Relaxed point defects in Ga2In4SbAs5 (Pmm2)

Each is one defect in a periodic cell, named by the atoms that it adds and removes. Nearby atoms may have rearranged, and its site needn't be the most stable one. Unless it was free, the lattice is the bulk crystal's, which may come from another functional.

One As vacancy (As19Ga8In16Sb4, charge +1), relaxed in r2SCAN:
47
Lattice="-8.5313 0 6.0542 8.5313 0 6.0542 0 12.7827 0" pbc="T T T"
In -0.014 4.374 0.015
In 0 8.472 0.04
Sb -2.07 0.143 1.474
As -2.106 4.4 1.622
As 2.096 4.42 1.604
As -2.149 8.408 1.592
As 2.15 8.403 1.596
Ga -2.163 6.414 3.014
Ga 2.163 6.413 3.025
In -2.191 10.606 3.049
In 2.196 10.594 3.066
In 1.781 2.33 3.212
In -1.675 2.362 3.303
As -0.002 6.395 4.329
As -4.302 6.351 4.382
As 4.299 6.352 4.393
As -4.135 2.133 4.551
As 4.158 2.132 4.56
As -0.002 10.51 4.552
As -4.294 10.706 4.645
As 4.301 10.714 4.655
Ga -4.314 0.078 5.885
Ga 4.324 0.081 5.905
In -0.027 4.238 5.856
In -4.295 8.436 6.036
In 4.29 8.441 6.041
In -4.295 4.273 6.096
In 4.288 4.275 6.108
In -0.002 8.347 6.111
Ga 0.001 12.26 6.178
Sb -2.19 0.034 7.435
Sb 2.189 0.036 7.438
Sb -6.454 0.097 7.497
As 2.078 4.377 7.544
As -2.104 4.386 7.56
As -2.162 8.373 7.611
As 2.155 8.373 7.613
Ga -2.107 6.387 9.048
Ga 2.101 6.378 9.038
In -2.138 2.279 9.131
In 2.152 2.282 9.133
In -2.134 10.536 9.12
In 2.132 10.537 9.122
As -0.001 6.416 10.436
As 0.005 2.131 10.679
As -0.002 10.691 10.668
Ga -0.009 0.01 11.955

One As vacancy (As19Ga8In16Sb4, charge +3), relaxed in r2SCAN:
47
Lattice="-8.5313 0 6.0542 8.5313 0 6.0542 0 12.7827 0" pbc="T T T"
In -0.001 4.338 0.021
In 0.001 8.442 0.021
As -2.135 4.362 1.596
As 2.134 4.363 1.595
As -2.133 8.418 1.596
As 2.136 8.419 1.595
Ga -2.734 6.391 2.707
Ga 2.738 6.391 2.705
In -2.18 2.19 3.087
In 2.18 2.19 3.085
In -2.179 10.591 3.086
In 2.182 10.591 3.087
As -4.422 6.391 4.445
As 4.422 6.389 4.446
As -4.28 2.055 4.617
As 0.001 2.077 4.55
As 4.281 2.054 4.614
As -4.28 10.725 4.615
As 0.001 10.704 4.551
As 4.282 10.725 4.615
Ga 0.001 -0.001 5.877
Ga 4.275 -0.001 5.954
In 4.286 4.247 6.031
In -4.287 4.251 6.03
In -4.285 8.531 6.03
In 4.288 8.53 6.03
Ga -4.273 12.781 5.954
In 0.002 3.844 6.431
In -0.001 8.934 6.429
Sb 6.431 -0.001 7.42
Sb -6.429 12.781 7.419
Sb -2.114 12.781 7.419
Sb 2.116 12.78 7.419
As 2.194 8.364 7.649
As -2.194 4.416 7.651
As 2.196 4.414 7.654
As -2.194 8.366 7.652
In -2.129 2.204 9.137
In 2.13 2.202 9.14
Ga -2.041 6.39 9.096
Ga 2.041 6.391 9.096
In -2.128 10.576 9.139
In 2.131 10.574 9.136
As 0 6.39 10.472
As 0 2.128 10.676
As 0.002 10.651 10.675
Ga 0.001 12.781 11.913

One As vacancy (As19Ga8In16Sb4, charge -1), relaxed in r2SCAN:
47
Lattice="-8.5313 0 6.0542 8.5313 0 6.0542 0 12.7827 0" pbc="T T T"
In 0.01 8.458 0.03
In 0.011 4.309 0.094
Sb 1.982 0.237 1.615
As 2.177 4.416 1.61
As -2.149 8.305 1.578
As 2.169 8.416 1.582
As -1.993 4.144 1.841
Ga -2.083 6.309 3.037
Ga 2.192 6.421 3.026
In -2.191 10.502 3.054
In 2.078 10.604 3.059
In -1.751 1.812 3.512
In 1.792 2.563 3.526
As 4.354 6.295 4.413
As -4.236 6.368 4.42
As 0.058 6.466 4.378
As -4.233 2.056 4.598
As 4.257 2.157 4.587
As -0.066 10.615 4.599
As 4.243 10.697 4.613
As -4.367 10.781 4.603
Ga -0.342 0.167 5.442
In 0.295 4.169 5.714
Ga 4.186 0.063 5.893
Ga -4.405 0.076 6.048
In 4.285 8.427 6.022
In -4.276 8.505 6.012
In -4.209 4.266 6.094
In 0.001 8.447 6.116
In 4.423 4.242 6.227
Sb 1.873 0.123 7.177
As -1.923 4.345 7.447
Sb -2.164 12.778 7.414
Sb 6.34 12.764 7.437
As 2.184 4.435 7.626
As -2.152 8.38 7.636
As 2.159 8.387 7.637
Ga -2.076 6.323 9.002
In 2.067 10.665 8.998
In 2.145 2.219 9.063
In -2.115 2.259 9.07
Ga 2.156 6.399 9.11
In -2.134 10.562 9.142
As 0.007 6.365 10.471
As 0.013 2.124 10.66
As 0.015 10.712 10.684
Ga -0.021 0.037 11.999

One As vacancy (As19Ga8In16Sb4, charge -3), relaxed in r2SCAN:
47
Lattice="-8.5313 0 6.0542 8.5313 0 6.0542 0 12.7827 0" pbc="T T T"
In 0.002 8.46 0.019
In 0.001 4.293 0.115
Sb -2.105 0.16 1.542
Sb 2.105 0.16 1.542
As -2.161 8.364 1.572
As 2.164 8.364 1.571
As -2.102 4.246 1.739
As 2.105 4.246 1.738
Ga -2.118 6.353 3.011
Ga 2.122 6.352 3.011
In -2.117 10.572 3.049
In 2.119 10.571 3.049
In -1.791 2.214 3.708
In 1.793 2.215 3.706
As -4.277 6.324 4.412
As 4.28 6.324 4.411
As 0.001 6.437 4.385
As -4.334 2.101 4.602
As 4.335 2.103 4.602
As 0.001 10.639 4.612
As -4.295 10.741 4.614
As 4.298 10.74 4.614
Ga 0.001 0.331 5.212
In -0.001 4.005 5.531
Ga -4.307 0.064 6.001
Ga 4.309 0.065 5.999
In -4.261 8.461 6.015
In 4.264 8.46 6.015
In 0.001 8.443 6.089
In -4.311 4.255 6.169
In 4.314 4.257 6.171
Sb -1.973 0.051 7.257
Sb 1.976 0.052 7.257
As -2.014 4.38 7.511
As 2.016 4.381 7.51
As -2.14 8.383 7.653
As 2.142 8.383 7.653
In -2.107 2.222 9.049
In 2.109 2.223 9.047
Ga -2.124 6.325 9.045
Ga 2.128 6.325 9.045
In -2.112 10.652 9.068
In 2.113 10.653 9.067
As 0.002 6.354 10.474
As 0.002 2.119 10.663
As 0.001 10.727 10.693
Ga 0 0.051 12.045

One As vacancy (As19Ga8In16Sb4, charge +2, atomic moments summing to 0.4 μB), relaxed in r2SCAN:
47
Lattice="-8.5313 0 6.0542 8.5313 0 6.0542 0 12.7827 0" pbc="T T T"
In 0.001 4.347 0.018
In 0.001 8.432 0.018
As -2.123 4.355 1.612
As 2.125 4.356 1.612
As -2.124 8.419 1.613
As 2.125 8.419 1.613
Ga -2.691 6.386 2.747
Ga 2.694 6.386 2.746
In -2.129 2.187 3.124
In 2.131 2.187 3.124
In -2.134 10.59 3.12
In 2.135 10.589 3.121
As -4.401 6.387 4.472
As 4.403 6.387 4.472
As -4.293 2.073 4.6
As 4.294 2.072 4.6
As 0.001 2.161 4.649
As 0 10.628 4.641
As -4.294 10.707 4.6
As 4.294 10.708 4.6
Ga -4.286 0 5.924
Ga -0.001 0.002 5.902
Ga 4.287 0 5.925
In -4.278 4.248 6.07
In 4.28 4.247 6.07
In -4.282 8.529 6.063
In 4.285 8.529 6.063
In 0.001 4.373 6.164
In 0.001 8.462 6.205
Sb -2.13 -0.001 7.415
Sb -6.418 12.78 7.444
Sb 2.129 12.781 7.414
Sb 6.42 12.78 7.444
As -2.167 4.418 7.642
As 2.168 4.418 7.642
As -2.178 8.355 7.648
As 2.18 8.354 7.648
In -2.1 2.218 9.108
In 2.101 2.217 9.107
Ga -2.085 6.383 9.092
Ga 2.087 6.383 9.091
In -2.101 10.564 9.107
In 2.102 10.563 9.106
As 0.001 6.39 10.45
As 0.001 2.119 10.684
As 0.001 10.659 10.683
Ga 0.001 12.781 11.948

One As vacancy (As19Ga8In16Sb4, charge -2, atomic moments summing to 0.6 μB), loosely relaxed in r2SCAN:
47
Lattice="-8.5313 0 6.0542 8.5313 0 6.0542 0 12.7827 0" pbc="T T T"
In 0.001 8.457 0.025
In 0.001 4.304 0.1
Sb -2.098 0.126 1.523
Sb 2.1 0.126 1.523
As -2.161 8.362 1.575
As 2.163 8.361 1.574
As -2.09 4.272 1.737
As 2.092 4.272 1.736
Ga -2.122 6.366 3.03
Ga 2.125 6.366 3.03
In -2.122 10.553 3.062
In 2.125 10.552 3.062
In -1.761 2.201 3.604
In 1.763 2.201 3.603
As -4.285 6.329 4.415
As 4.287 6.329 4.415
As 0.001 6.451 4.392
As -4.274 2.105 4.61
As 4.276 2.105 4.609
As 0.002 10.61 4.615
As -4.304 10.739 4.61
As 4.307 10.739 4.61
Ga 0.001 0.276 5.237
In 0.001 4.061 5.6
Ga -4.286 0.062 5.993
Ga 4.288 0.062 5.993
In -4.269 8.464 6.018
In 4.271 8.464 6.018
In 0.001 8.433 6.112
In -4.31 4.263 6.175
In 4.312 4.263 6.175
Sb -1.973 0.06 7.266
Sb 1.975 0.06 7.266
As -2.026 4.388 7.522
As 2.028 4.388 7.522
As 2.151 8.383 7.65
As -2.148 8.382 7.65
In -2.126 2.231 9.057
In 2.128 2.231 9.057
Ga -2.123 6.341 9.053
Ga 2.125 6.341 9.053
In -2.1 10.637 9.067
In 2.102 10.637 9.067
As 0.001 6.36 10.47
As 0.001 2.121 10.661
As 0.001 10.722 10.694
Ga 0.001 0.046 12.025

One As vacancy (As19Ga8In16Sb4, charge -4, atomic moments summing to 0.5 μB), relaxed in r2SCAN:
47
Lattice="-8.5313 0 6.0542 8.5313 0 6.0542 0 12.7827 0" pbc="T T T"
In 0.001 8.461 0.012
In 0.001 4.306 0.083
As -2.143 8.37 1.583
As 2.146 8.369 1.583
As -2.122 4.277 1.671
As 2.124 4.276 1.67
Ga -2.089 6.342 3.011
Ga 2.091 6.341 3.011
In -2.082 10.592 3.057
In 2.084 10.592 3.055
In -1.678 2.22 3.568
In 1.68 2.22 3.569
As -4.249 6.349 4.414
As 0.002 6.312 4.437
As 4.251 6.349 4.414
As -4.231 2.105 4.579
As 4.234 2.105 4.579
As -4.259 10.715 4.621
As 4.261 10.715 4.621
As 0.001 10.751 4.669
Ga 0.002 0.513 5.336
In 0.002 3.811 5.65
Ga -4.272 0.06 5.969
Ga 4.274 0.059 5.969
In 0.001 8.445 6.007
In -4.275 4.261 6.144
In 4.277 4.261 6.145
In -4.247 8.458 6.055
In 4.249 8.458 6.055
Sb -1.994 0.045 7.319
Sb 1.997 0.044 7.32
Sb -6.402 0.137 7.531
Sb 6.403 0.136 7.531
As -2.032 4.385 7.565
As 2.035 4.385 7.566
As -2.113 8.38 7.654
As 2.115 8.38 7.653
In -2.16 2.224 9.098
In 2.162 2.224 9.099
Ga -2.15 6.333 9.06
Ga 2.152 6.333 9.06
In -2.14 10.638 9.085
In 2.142 10.637 9.085
As 0.001 6.37 10.459
As 0.001 2.115 10.654
As 0.001 10.709 10.674
Ga 0.001 0.035 12.022

One interstitial In atom (As20Ga8In17Sb4, charge +1), relaxed in r2SCAN:
49
Lattice="-8.5313 0 6.0542 8.5313 0 6.0542 0 12.7827 0" pbc="T T T"
In 0.022 4.4 0.072
As -2.097 8.374 1.543
As -2.131 4.414 1.578
As 2.141 4.416 1.625
As 2.153 8.346 1.58
In -2.148 2.232 3.032
Ga -2.089 6.412 2.982
In -2.103 10.539 3.006
Ga 2.154 6.396 3.07
In 2.156 10.485 3.108
In 1.858 2.202 3.226
As -4.265 6.534 4.259
As -0.005 6.397 4.389
As 4.266 6.404 4.432
As -4.265 10.601 4.503
As -4.265 2.142 4.583
As 4.266 2.109 4.587
As -0.012 10.658 4.587
As 4.266 10.655 4.652
As -0.183 2.116 4.775
Ga -4.266 12.649 5.797
Ga 4.266 0.012 5.884
In -4.265 4.584 5.943
Ga -0.004 12.718 5.912
In 4.266 4.319 6.074
In -0.021 4.4 6.126
In 4.266 8.449 6.107
In -8.496 8.46 6.062
In -4.266 8.475 6.078
In -0.035 8.46 6.062
Sb 2.132 0.002 7.414
Sb 6.399 0.002 7.414
Sb -6.434 12.705 7.471
Sb -2.098 12.705 7.47
In -4.266 2.152 7.584
As 2.132 4.414 7.632
As -2.152 8.347 7.634
As 2.098 8.375 7.597
As -2.14 4.416 7.68
Ga 2.09 6.412 9.036
In 2.149 2.232 9.087
Ga -2.154 6.397 9.124
In 2.103 10.539 9.061
In -2.156 10.485 9.162
In -1.858 2.202 9.28
As 0.006 6.396 10.443
As 0.013 10.658 10.641
As 0.183 2.116 10.829
Ga 0.004 12.718 11.966

One interstitial In atom (As20Ga8In17Sb4, charge -1), loosely relaxed in r2SCAN:
49
Lattice="-8.5313 0 6.0542 8.5313 0 6.0542 0 12.7827 0" pbc="T T T"
In 0.066 4.252 0.074
In 0.048 8.493 0.073
As -2.131 4.365 1.62
As 2.176 4.361 1.63
As -2.133 8.321 1.615
As 2.165 8.365 1.616
Ga 2.016 6.378 3.045
In -2.132 2.202 3.099
In 2.171 2.157 3.059
Ga -2.134 6.337 3.075
In -2.133 10.502 3.07
In 2.163 10.529 3.092
As -4.227 6.353 4.405
As -0.04 6.352 4.405
As 3.946 6.402 4.51
As -4.306 2.038 4.575
As 0.041 2.035 4.577
As 4.295 2.041 4.586
As -4.279 10.619 4.594
As 0.013 10.618 4.594
As 4.313 10.669 4.579
Ga -4.303 12.726 5.848
Ga 0.036 12.722 5.852
Ga 4.28 12.747 5.878
In -4.287 4.252 6.026
In 0.024 4.251 6.025
In 4.208 4.255 6.122
In -4.251 8.416 6.079
In -0.016 8.415 6.078
In 4.215 8.495 6.133
Sb -2.134 12.721 7.323
Sb -6.413 12.728 7.407
Sb 2.143 12.728 7.411
Sb 6.394 12.754 7.444
As -2.131 4.4 7.471
As -2.133 8.164 7.595
As 2.095 4.361 7.678
As 2.097 8.366 7.672
In -2.132 2.155 8.972
In -2.133 10.489 8.953
In 2.094 2.161 9.111
Ga 2.25 6.376 9.098
In 2.102 10.53 9.148
In -2.127 4.968 10.099
Ga -2.137 7.819 10.16
As -0.028 2.042 10.641
As 0.323 6.396 10.564
As -0.049 10.67 10.632
Ga -0.024 12.746 11.933

One interstitial In atom (As20Ga8In17Sb4, charge -3), loosely relaxed in r2SCAN:
49
Lattice="-8.5313 0 6.0542 8.5313 0 6.0542 0 12.7827 0" pbc="T T T"
As -2.154 4.426 1.545
As -2.114 8.356 1.54
As 1.898 4.49 1.64
As 2.185 8.343 1.659
In 2.029 2.287 3.029
Ga -2.229 6.392 3.002
In -2.178 10.529 3.008
In -2.245 2.258 3.05
In 2.193 10.498 3.102
Ga 2 6.376 3.167
As -4.347 6.41 4.343
As 4.229 6.381 4.271
As -0.159 6.393 4.439
As -4.384 2.306 4.547
As -4.368 10.663 4.467
As -0.017 10.673 4.53
As -0.081 2.15 4.569
As 4.194 2.157 4.556
As 4.265 10.637 4.688
Ga -4.305 0.067 5.598
Ga -0.046 0.023 5.784
Ga 4.201 0.022 5.912
In 4.288 4.386 6.005
In -4.283 8.491 6.019
Ga -8.319 0.032 6.096
In -0.118 4.326 6.142
In -8.404 8.373 6.103
In 4.26 8.373 6.054
In -0.099 8.488 6.061
In -4.345 4.606 6.353
Sb -2.225 12.652 7.216
Sb 2.023 0.014 7.412
Sb 6.403 0.017 7.434
As 2.168 4.478 7.517
Sb -6.18 12.752 7.522
As -2.204 8.338 7.62
As 2.081 8.326 7.566
In -3.101 2.603 7.957
Ga -2.799 5.945 8.212
As -1.093 4.209 8.557
In 2.054 2.324 9.013
In 2.013 10.501 9.027
Ga 2.045 6.382 9.1
In -2.096 10.496 9.198
In -1.954 0.672 10.152
As -0.108 6.498 10.349
As 0.167 2.147 10.84
As 0.065 10.673 10.785
In -0.058 4.504 12.041

One interstitial In atom (As20Ga8In17Sb4, charge +2, atomic moments summing to 0.6 μB), relaxed in r2SCAN:
49
Lattice="-8.5313 0 6.0542 8.5313 0 6.0542 0 12.7827 0" pbc="T T T"
In 0.009 4.391 0.067
As -2.142 4.414 1.58
As 2.158 4.408 1.613
As 2.127 8.346 1.582
As -2.1 8.375 1.552
In -2.145 2.235 3.031
Ga -2.083 6.411 2.989
In -2.105 10.54 3.017
Ga 2.158 6.398 3.075
In 2.154 10.48 3.119
In 1.877 2.215 3.224
As -4.265 6.555 4.267
As 0.001 6.388 4.391
As 4.266 6.415 4.426
As -4.265 10.577 4.524
As -4.266 2.125 4.605
As 4.266 2.109 4.575
As 4.266 10.642 4.647
As -0.015 10.668 4.597
As -0.169 2.115 4.753
Ga -4.266 12.635 5.782
In -4.265 4.595 5.924
Ga 0.009 12.732 5.91
Ga 4.266 12.775 5.863
In 4.266 4.338 6.057
In -0.008 4.39 6.121
In 4.266 8.447 6.12
In -8.513 8.459 6.054
In -4.265 8.469 6.123
In -0.017 8.459 6.054
Sb 2.146 0.003 7.416
Sb 6.385 0.003 7.415
Sb -6.42 12.712 7.466
Sb -2.11 12.712 7.465
In -4.266 2.146 7.568
As 2.143 4.414 7.634
As -2.127 8.346 7.636
As 2.101 8.375 7.606
As -2.158 4.408 7.667
Ga 2.083 6.411 9.043
In 2.146 2.236 9.085
Ga -2.157 6.398 9.128
In 2.106 10.54 9.071
In -2.153 10.48 9.173
In -1.877 2.215 9.278
As 0 6.388 10.445
As 0.015 10.668 10.651
As 0.169 2.115 10.807
Ga -0.009 12.732 11.964

One interstitial In atom (As20Ga8In17Sb4, charge -2, atomic moments summing to 0.5 μB), loosely relaxed in r2SCAN:
49
Lattice="-8.5313 0 6.0542 8.5313 0 6.0542 0 12.7827 0" pbc="T T T"
As -2.158 4.433 1.548
As -2.106 8.347 1.527
As 1.929 4.468 1.637
As 2.159 8.354 1.644
In 2.002 2.263 3.038
Ga -2.219 6.399 3.004
In -2.177 10.526 2.983
In -2.229 2.272 3.055
Ga 1.994 6.375 3.138
In 2.172 10.481 3.136
As 4.204 6.357 4.268
As -4.346 6.469 4.313
As -0.152 6.374 4.432
As 4.199 2.116 4.547
As -4.359 10.689 4.465
As -0.095 2.138 4.609
As -4.349 2.319 4.595
As -0.043 10.675 4.552
As 4.278 10.645 4.681
Ga -4.32 0.069 5.651
Ga -0.037 0.01 5.833
Ga 4.194 0.017 5.915
In 4.301 4.356 5.997
In 8.482 4.537 6.025
In 4.277 8.368 6.039
In -4.295 8.528 6.023
In -8.422 8.389 6.061
In -0.103 8.469 6.051
Ga -8.326 12.777 6.118
In -0.092 4.33 6.167
In -4.359 4.677 6.286
Sb -2.227 12.631 7.273
Sb 2.043 0.015 7.432
Sb 6.4 0.032 7.427
As 2.194 4.453 7.532
As 2.084 8.33 7.541
Sb -6.197 12.724 7.547
As -2.216 8.277 7.606
In -3.146 2.622 7.908
Ga -2.844 5.921 8.227
As -1.128 4.211 8.561
In 2.014 10.496 9.024
In 2.084 2.314 9.052
Ga 2.066 6.387 9.071
In -2.134 10.433 9.144
In -1.883 0.836 10.082
As -0.083 6.473 10.32
As 0.011 10.705 10.73
As 0.237 2.138 10.929

One interstitial Ga atom (As20Ga9In16Sb4, charge +1), relaxed in r2SCAN:
49
Lattice="-8.5313 0 6.0542 8.5313 0 6.0542 0 12.7827 0" pbc="T T T"
In 0.03 4.379 0.054
As -2.09 8.373 1.548
As -2.122 4.408 1.57
As 2.161 4.411 1.601
As 2.156 8.355 1.571
In -2.122 2.231 3.039
Ga -2.08 6.403 2.988
In -2.089 10.545 3.011
Ga 2.165 6.395 3.052
In 2.17 10.502 3.091
In 1.965 2.215 3.165
As -4.248 6.499 4.29
As 0.014 6.387 4.386
As 4.283 6.401 4.41
As -4.246 10.615 4.523
As -4.247 2.134 4.596
As 4.285 2.103 4.567
As 0.009 10.668 4.587
As 4.284 10.657 4.635
As -0.097 2.117 4.709
Ga -4.248 12.675 5.804
Ga 4.28 0.009 5.871
Ga 0.014 12.743 5.898
In -4.251 4.527 5.968
In -8.495 8.459 6.05
In 4.281 4.318 6.054
In 0.004 4.374 6.11
In 4.284 8.448 6.093
In -4.251 8.47 6.08
In -0.005 8.459 6.052
Sb 2.15 0.003 7.41
Sb 6.411 0.006 7.41
Sb -6.402 12.731 7.447
Ga -4.234 2.117 7.518
Sb -2.095 12.734 7.451
As 2.155 4.407 7.626
As -2.126 8.354 7.623
As 2.125 8.373 7.6
As -2.127 4.405 7.656
Ga 2.117 6.404 9.04
In 2.162 2.23 9.091
Ga -2.132 6.393 9.102
In -2.135 10.502 9.141
In 2.128 10.543 9.067
In -1.919 2.216 9.236
As 0.02 6.389 10.435
As 0.025 10.667 10.637
As 0.144 2.115 10.771
Ga 0.017 12.738 11.954

One interstitial Ga atom (As20Ga9In16Sb4, charge +3), relaxed in r2SCAN:
49
Lattice="-8.5313 0 6.0542 8.5313 0 6.0542 0 12.7827 0" pbc="T T T"
In -0.026 4.362 0.018
In -0.008 8.449 0.039
As 2.072 4.445 1.616
As -2.13 4.453 1.58
As -2.13 8.368 1.587
As 2.122 8.364 1.573
In -2.131 2.2 2.877
In 2.21 2.248 3.008
Ga -2.129 6.41 3.043
Ga 2.141 6.43 3.047
In -2.129 10.516 3.091
In 2.125 10.517 3.052
As -4.265 6.448 4.375
As 0.004 6.448 4.38
As 4.266 6.396 4.39
As -4.202 2.103 4.634
As -0.059 2.101 4.635
As 4.23 10.65 4.61
As -4.27 10.65 4.6
As 0.01 10.653 4.602
As 4.227 2.112 4.661
Ga -4.321 12.704 5.908
Ga 0.058 12.704 5.915
Ga 4.274 12.749 5.872
Ga -2.13 2.27 6.107
In 4.297 4.362 6.074
In -4.39 4.469 6.076
In 0.13 4.466 6.076
In 4.28 8.448 6.093
In -4.298 8.472 6.088
In 0.039 8.474 6.089
Sb 6.397 12.692 7.392
Sb -2.133 12.696 7.474
Sb -6.444 12.766 7.451
Sb 2.184 12.765 7.452
As -2.131 4.377 7.598
As -2.13 8.354 7.585
As 2.15 8.365 7.627
As 2.199 4.443 7.671
In 2.06 2.247 9.064
Ga 2.125 6.43 9.1
Ga -2.132 6.475 9.148
In 2.145 10.517 9.107
In -2.131 2.221 9.262
In -2.128 10.376 9.262
As 0.001 6.397 10.445
As 0.043 2.111 10.717
As 0.041 10.652 10.667
Ga -0.008 12.751 11.933

One interstitial Ga atom (As20Ga9In16Sb4, charge -1), loosely relaxed in r2SCAN:
49
Lattice="-8.5313 0 6.0542 8.5313 0 6.0542 0 12.7827 0" pbc="T T T"
As -2.056 4.446 1.516
As -2.075 8.466 1.502
As 2.105 8.457 1.756
As 2.013 4.48 1.988
In -1.974 2.203 2.893
Ga -2.135 6.483 2.885
In -2.24 10.529 3.123
In 2.142 10.664 3.122
In 2.108 2.218 3.229
Ga 1.91 6.533 3.28
As -4.257 6.386 4.048
As -4.256 1.658 4.116
As 4.271 6.455 4.411
As -0.219 6.52 4.537
As -0.062 10.738 4.574
As -0.072 2.125 4.708
As 4.273 2.128 4.711
As 4.272 10.729 4.661
As -4.259 10.349 4.803
In -4.266 3.917 5.308
Ga -4.261 12.616 5.805
Ga -0.085 12.765 5.927
Ga 4.274 0.024 5.962
In -8.362 4.393 6.135
In -0.159 4.392 6.135
In 4.268 4.408 6.091
In 4.273 8.49 6.087
In -8.416 8.614 6.134
In -0.101 8.616 6.137
In -4.259 7.813 6.377
Ga -4.273 5.324 7.384
Sb 2.08 12.696 7.395
Sb 6.467 12.699 7.397
Sb -6.324 0.083 7.454
Sb -2.2 0.074 7.456
As 2.064 4.441 7.574
As 2.089 8.461 7.558
As -2.093 8.453 7.809
As -2.012 4.478 8.031
Ga 2.146 6.479 8.943
In 1.991 2.195 8.951
In 2.256 10.526 9.174
In -2.128 10.658 9.18
In -2.099 2.217 9.274
Ga -1.907 6.523 9.33
As 0.226 6.517 10.588
As 0.077 10.737 10.625
As 0.079 2.127 10.758
Ga 0.096 12.766 11.975

One interstitial Ga atom (As20Ga9In16Sb4, charge -3), loosely relaxed in r2SCAN:
49
Lattice="-8.5313 0 6.0542 8.5313 0 6.0542 0 12.7827 0" pbc="T T T"
In -0.105 4.252 0.08
Sb 1.958 12.761 1.495
As -2.187 4.251 1.676
As 2.033 4.323 1.727
As 2.025 8.415 1.707
As -2.18 8.505 1.666
Ga -1.781 6.382 2.852
Ga 2.157 6.377 3.087
In -2.304 2.185 3.234
In 2.048 2.208 3.218
In 2.044 10.524 3.208
In -2.3 10.565 3.236
As -3.753 6.371 4.135
As 0.101 6.375 4.425
As 4.246 6.377 4.366
As 4.254 2.067 4.641
As 4.249 10.681 4.638
As -4.463 2.056 4.708
As -0.115 2.075 4.708
As -4.46 10.681 4.711
As -0.112 10.67 4.709
As -6.781 6.36 4.992
In -4.664 4.497 5.819
In -4.644 8.239 5.828
Ga 4.262 12.764 5.939
Ga -4.445 12.76 6.04
Ga -0.127 12.764 5.97
In -0.148 4.339 6.118
In 4.278 4.321 6.053
In -0.145 8.409 6.121
In 4.276 8.431 6.057
In 8.417 8.474 6.102
Sb 2.07 12.765 7.4
As -2.41 4.405 7.47
As -2.4 8.34 7.479
Sb -2.25 12.762 7.503
Sb 6.356 12.765 7.509
As 2.106 4.377 7.56
As 2.106 8.371 7.565
Ga -2.182 6.368 8.946
Ga 2.64 6.373 8.886
In 2.056 2.218 9.087
In -2.208 2.323 9.072
In -2.207 10.426 9.078
In 2.058 10.531 9.09
As -0.077 2.099 10.639
As -0.075 10.648 10.64
Ga -0.781 6.351 10.873
Ga -0.084 12.765 11.9

One interstitial Ga atom (As20Ga9In16Sb4, charge -2, atomic moments summing to 0.5 μB), loosely relaxed in r2SCAN:
49
Lattice="-8.5313 0 6.0542 8.5313 0 6.0542 0 12.7827 0" pbc="T T T"
Sb 2.01 12.766 1.479
As -2.174 4.333 1.635
As -2.179 8.444 1.641
As 2.027 4.302 1.705
As 2.02 8.424 1.677
Ga -1.889 6.391 2.944
Ga 2.097 6.37 3.051
In -2.241 2.207 3.151
In 2.069 2.2 3.22
In 2.066 10.529 3.197
In -2.248 10.55 3.173
As -3.898 6.377 4.226
As 0.053 6.376 4.436
As 4.167 6.373 4.383
As -4.402 2.057 4.64
As -0.104 2.076 4.69
As 4.255 2.069 4.662
As -4.409 10.689 4.656
As -0.096 10.666 4.689
As 4.245 10.67 4.657
As -6.8 6.331 5.132
In -4.562 4.399 5.905
In -4.532 8.344 5.924
Ga 4.261 12.759 5.944
Ga -4.41 12.769 5.985
Ga -0.129 12.762 5.951
In -0.133 4.325 6.111
In 4.249 4.319 6.069
In 8.44 4.261 6.065
In -0.126 8.421 6.117
In 4.247 8.426 6.075
In 8.42 8.494 6.054
Sb 2.066 12.762 7.391
As -2.369 4.372 7.51
As -2.352 8.359 7.53
Sb -2.247 12.758 7.486
Sb 6.373 12.762 7.486
As 2.086 4.366 7.586
As 2.087 8.367 7.599
Ga -2.335 6.355 8.948
Ga 2.48 6.359 8.941
In 2.061 2.198 9.092
In -2.208 2.28 9.099
In -2.205 10.46 9.109
In 2.064 10.544 9.093
As -0.067 2.082 10.638
As -0.061 10.682 10.64
Ga -0.735 6.391 10.698
Ga -0.049 12.772 11.926

One interstitial Sb atom (As20Ga8In16Sb5, charge +1), loosely relaxed in r2SCAN:
49
Lattice="-8.5313 0 6.0542 8.5313 0 6.0542 0 12.7827 0" pbc="T T T"
In -0.007 8.428 0.015
As 2.106 4.457 1.574
As -2.083 8.36 1.627
Ga 2.873 6.829 2.792
In 2.121 2.187 3.034
Ga -2.352 6.34 2.966
In -2.063 10.589 3.014
In -2.167 2.208 3.082
In 2.198 10.613 3.095
Sb 1.499 5.295 4.188
As -4.363 6.399 4.394
As 4.68 6.508 4.416
As -4.213 10.727 4.504
As -0.04 1.978 4.612
As -4.28 2.127 4.645
As 0.04 10.6 4.58
As 4.181 2.033 4.664
As 4.292 10.691 4.652
As -0.81 6.181 4.871
In -4.12 8.548 5.946
Ga -0.011 12.672 5.909
Ga -4.261 12.769 5.876
In 4.223 4.329 5.977
Ga 4.216 12.75 5.983
In 8.47 4.315 6.083
In -4.191 4.357 6.083
In -0.015 8.43 6.072
In 4.337 8.506 6.121
In -0.253 3.935 6.391
Sb 6.417 0.021 7.396
As -6.273 8.606 7.442
Sb -2.149 12.74 7.428
Sb -6.396 12.768 7.392
Sb 2.087 12.745 7.478
As 2.097 4.389 7.622
As 6.325 4.364 7.611
As 2.149 8.315 7.593
As -2.104 8.392 7.659
As -2.289 4.298 7.907
In 2.146 2.229 9.13
Ga -1.878 6.419 9.083
Ga 2.13 6.359 9.075
In 2.125 10.487 9.103
In -2.125 10.544 9.152
In -2.196 2.064 9.27
As 0.118 6.372 10.475
As 0.019 2.098 10.681
As 0.014 10.64 10.67
Ga 0.016 12.761 11.925
